Relaxed structures: ScMn3Rh3P4

In ScMn3Rh3P4, a fraction x of the Sc atoms was replaced by La. Every composition used one cell of 22 atoms with 2 of these sites, and the atoms and the lattice relaxed.

ScMn3Rh3P4 (P-6m2), spin-polarized, relaxed in PBEsol (VASP):
{"group": "P-6m2", "cell": {"a": 6.732, "c": 3.525}, "sites": [["Mn", "3j", 0.5393, 0.0787, 0], ["P", "1c", "1/3", "2/3", 0], ["P", "3k", 0.3922, 0.1961, 0.5], ["Rh", "3k", 0.1952, 0.3903, 0.5], ["Sc", "1a", 0, 0, 0]]}

LaMn3Rh3P4 (P-6m2), spin-polarized, relaxed in PBEsol (VASP):
{"group": "P-6m2", "cell": {"a": 6.814, "c": 3.633}, "sites": [["La", "1a", 0, 0, 0], ["Mn", "3j", 0.5396, 0.0791, 0], ["P", "1c", "1/3", "2/3", 0], ["P", "3k", 0.403, 0.2015, 0.5], ["Rh", "3k", 0.2001, 0.4002, 0.5]]}
